Relaxed structures: P63/mmc Sr(0001) on P213 FeSi(100)

6 cells of Sr(0001) on 5 of FeSi(100), with [11-20] along [010]; the film is strained by +2.9% and −1.0% in the plane and −0.3% along its normal. The learned potential PET-MAD placed the film on the substrate, for up to three pairs of terminations. DFT then relaxed up to 6 Å on each side of the interface, with the rest of the substrate held and the rest of the film rigid, and the same atoms of each slab alone.

The interface (Fe110Si110Sr24), relaxed in r2SCAN+rVV10:
244
Lattice="4.3987 0 0 0 21.9933 0 0 0 50.4" pbc="T T F"
Si 3.885 1.784 7.391
Fe 1.69 2.608 7.426
Si 3.885 6.183 7.391
Fe 1.69 7.007 7.426
Si 3.885 10.582 7.391
Fe 1.69 11.405 7.426
Si 3.885 14.98 7.391
Fe 1.69 15.804 7.426
Si 3.885 19.379 7.391
Fe 1.69 20.203 7.426
Si 1.798 0.404 8.058
Si 1.798 4.802 8.058
Si 1.798 9.201 8.058
Si 1.798 13.6 8.058
Si 1.798 17.998 8.058
Fe 3.938 3.939 8.268
Fe 3.938 8.338 8.268
Fe 3.938 12.737 8.268
Fe 3.938 17.135 8.268
Fe 3.938 21.534 8.268
Fe 0.479 1.694 9.499
Si 2.604 2.604 9.536
Fe 0.479 6.093 9.499
Si 2.604 7.003 9.536
Fe 0.479 10.491 9.499
Si 2.604 11.401 9.536
Fe 0.479 14.89 9.499
Si 2.604 15.8 9.536
Fe 0.479 19.289 9.499
Si 2.604 20.199 9.536
Si 0.401 3.992 10.362
Si 0.401 8.391 10.362
Si 0.401 12.789 10.362
Si 0.401 17.188 10.362
Si 0.401 21.587 10.362
Fe 2.691 0.493 10.454
Fe 2.691 4.891 10.454
Fe 2.691 9.29 10.454
Fe 2.691 13.689 10.454
Fe 2.691 18.087 10.454
Si 3.991 1.797 11.75
Fe 1.706 2.692 11.652
Si 3.991 6.195 11.75
Fe 1.706 7.09 11.652
Si 3.991 10.594 11.75
Fe 1.706 11.489 11.652
Si 3.991 14.993 11.75
Fe 1.706 15.888 11.652
Si 3.991 19.391 11.75
Fe 1.706 20.287 11.652
Si 1.798 0.401 12.545
Si 1.798 4.8 12.545
Si 1.798 9.199 12.545
Si 1.798 13.597 12.545
Si 1.798 17.996 12.545
Fe 3.902 3.902 12.64
Fe 3.902 8.301 12.64
Fe 3.902 12.699 12.64
Fe 3.902 17.098 12.64
Fe 3.902 21.497 12.64
Fe 0.497 1.703 13.847
Fe 0.497 6.101 13.847
Fe 0.497 10.5 13.847
Fe 0.497 14.899 13.847
Fe 0.497 19.297 13.847
Si 2.601 2.601 13.942
Si 2.601 6.999 13.942
Si 2.601 11.398 13.942
Si 2.601 15.797 13.942
Si 2.601 20.195 13.942
Si 0.401 3.997 14.744
Si 0.401 8.396 14.744
Si 0.401 12.795 14.744
Si 0.401 17.193 14.744
Si 0.401 21.592 14.744
Fe 2.696 0.497 14.84
Fe 2.696 4.895 14.84
Fe 2.696 9.294 14.84
Fe 2.696 13.693 14.84
Fe 2.696 18.091 14.84
Fe 1.703 2.696 16.046
Fe 1.703 7.095 16.046
Fe 1.703 11.493 16.046
Fe 1.703 15.892 16.046
Fe 1.703 20.291 16.046
Si 3.997 1.798 16.141
Si 3.997 6.197 16.141
Si 3.997 10.595 16.141
Si 3.997 14.994 16.141
Si 3.997 19.393 16.141
Si 1.798 0.401 16.944
Si 1.798 4.8 16.944
Si 1.798 9.199 16.944
Si 1.798 13.597 16.944
Si 1.798 17.996 16.944
Fe 3.902 3.902 17.039
Fe 3.902 8.301 17.039
Fe 3.902 12.699 17.039
Fe 3.902 17.098 17.039
Fe 3.902 21.497 17.039
Fe 0.497 1.703 18.245
Fe 0.497 6.101 18.245
Fe 0.497 10.5 18.245
Fe 0.497 14.899 18.245
Fe 0.497 19.297 18.245
Si 2.601 2.601 18.34
Si 2.601 6.999 18.34
Si 2.601 11.398 18.34
Si 2.601 15.797 18.34
Si 2.601 20.195 18.34
Si 0.401 3.997 19.143
Si 0.401 8.396 19.143
Si 0.401 12.795 19.143
Si 0.401 17.193 19.143
Si 0.401 21.592 19.143
Fe 2.696 0.497 19.238
Fe 2.696 4.895 19.238
Fe 2.696 9.294 19.238
Fe 2.696 13.693 19.238
Fe 2.696 18.091 19.238
Fe 1.703 2.696 20.445
Fe 1.703 7.095 20.445
Fe 1.703 11.493 20.445
Fe 1.703 15.892 20.445
Fe 1.703 20.291 20.445
Si 3.997 1.798 20.54
Si 3.997 6.197 20.54
Si 3.997 10.595 20.54
Si 3.997 14.994 20.54
Si 3.997 19.393 20.54
Si 1.798 0.401 21.342
Si 1.798 4.8 21.342
Si 1.798 9.199 21.342
Si 1.798 13.597 21.342
Si 1.798 17.996 21.342
Fe 3.902 3.902 21.438
Fe 3.902 8.301 21.438
Fe 3.902 12.699 21.438
Fe 3.902 17.098 21.438
Fe 3.902 21.497 21.438
Fe 0.497 1.703 22.644
Fe 0.497 6.101 22.644
Fe 0.497 10.5 22.644
Fe 0.497 14.899 22.644
Fe 0.497 19.297 22.644
Si 2.601 2.601 22.739
Si 2.601 6.999 22.739
Si 2.601 11.398 22.739
Si 2.601 15.797 22.739
Si 2.601 20.195 22.739
Si 0.401 3.997 23.542
Si 0.401 8.396 23.542
Si 0.401 12.795 23.542
Si 0.401 17.193 23.542
Si 0.401 21.592 23.542
Fe 2.696 0.497 23.637
Fe 2.696 4.895 23.637
Fe 2.696 9.294 23.637
Fe 2.696 13.693 23.637
Fe 2.696 18.091 23.637
Fe 1.703 2.696 24.843
Fe 1.703 7.095 24.843
Fe 1.703 11.493 24.843
Fe 1.703 15.892 24.843
Fe 1.703 20.291 24.843
Si 3.997 1.798 24.938
Si 3.997 6.197 24.938
Si 3.997 10.595 24.938
Si 3.997 14.994 24.938
Si 3.997 19.393 24.938
Si 1.787 0.4 25.743
Si 1.787 13.598 25.742
Si 1.793 17.995 25.741
Fe 3.908 3.906 25.833
Si 1.801 4.805 25.751
Fe 3.901 8.298 25.842
Si 1.791 9.196 25.753
Fe 3.9 12.7 25.823
Fe 3.906 17.103 25.821
Fe 3.9 21.497 25.821
Fe 0.489 1.696 27.036
Fe 0.489 10.501 27.038
Fe 0.486 14.904 27.029
Fe 0.49 19.296 27.026
Si 2.611 2.607 27.136
Fe 0.508 6.111 27.054
Si 2.595 11.415 27.134
Si 2.602 15.816 27.114
Si 2.595 20.203 27.116
Si 2.611 7.014 27.175
Si 0.449 3.996 27.936
Si 0.386 12.793 27.947
Si 0.419 17.199 27.945
Fe 2.668 0.494 27.985
Fe 2.722 4.9 28.027
Si 0.414 8.391 27.972
Fe 2.692 9.315 28.02
Fe 2.676 13.721 27.977
Fe 2.7 18.101 27.997
Si 0.378 21.568 27.952
Fe 1.725 2.624 29.225
Fe 1.694 11.464 29.214
Fe 1.727 15.852 29.2
Fe 1.692 20.197 29.188
Fe 1.734 7.048 29.296
Si 4.009 1.725 29.424
Si 4.001 14.996 29.42
Si 4.004 6.163 29.475
Si 3.943 10.598 29.497
Si 3.936 19.377 29.471
Si 1.626 0.321 30.071
Fe 4.027 3.893 30.116
Si 1.68 9.25 30.082
Fe 3.823 12.801 30.138
Si 1.64 13.629 30.054
Si 1.799 17.954 30.12
Si 1.86 4.739 30.164
Fe 3.921 8.365 30.156
Fe 3.989 17.164 30.152
Fe 3.817 21.541 30.157
Sr 2.567 2.105 32.278
Sr 0.858 11.688 32.303
Sr 2.479 15.713 32.266
Sr 1.089 20.042 32.25
Sr 0.08 5.451 32.524
Sr 2.626 8.469 32.806
Sr 0.391 0.448 35.938
Sr 0.465 14.985 36.045
Sr 2.757 18.671 35.993
Sr 2.576 4.152 36.069
Sr 2.734 11.356 36.076
Sr 0.475 7.746 36.205
Sr 2.662 1.5 39.541
Sr 0.463 5.166 39.541
Sr 2.662 8.831 39.541
Sr 0.463 12.497 39.541
Sr 2.662 16.162 39.541
Sr 0.463 19.828 39.541
Sr 0.471 0.378 42.968
Sr 2.67 4.044 42.968
Sr 0.471 7.71 42.968
Sr 2.67 11.375 42.968
Sr 0.471 15.041 42.968
Sr 2.67 18.706 42.968

The strained slab of P63/mmc Sr(0001) alone (Sr24), relaxed in r2SCAN+rVV10:
24
Lattice="4.3987 0 0 0 21.9933 0 0 0 24" pbc="T T F"
Sr 2.647 1.52 6.818
Sr 0.447 5.185 6.818
Sr 2.647 8.851 6.818
Sr 0.447 12.517 6.818
Sr 2.647 16.182 6.818
Sr 0.447 19.848 6.818
Sr 0.442 0.39 10.244
Sr 2.641 4.055 10.244
Sr 0.442 7.721 10.244
Sr 2.641 11.386 10.244
Sr 0.442 15.052 10.244
Sr 2.641 18.717 10.244
Sr 2.639 1.434 13.755
Sr 0.44 5.1 13.755
Sr 2.639 8.765 13.755
Sr 0.44 12.431 13.755
Sr 2.639 16.096 13.755
Sr 0.44 19.762 13.755
Sr 0.448 0.312 17.182
Sr 2.647 3.978 17.182
Sr 0.448 7.643 17.182
Sr 2.647 11.309 17.182
Sr 0.448 14.974 17.182
Sr 2.647 18.64 17.182
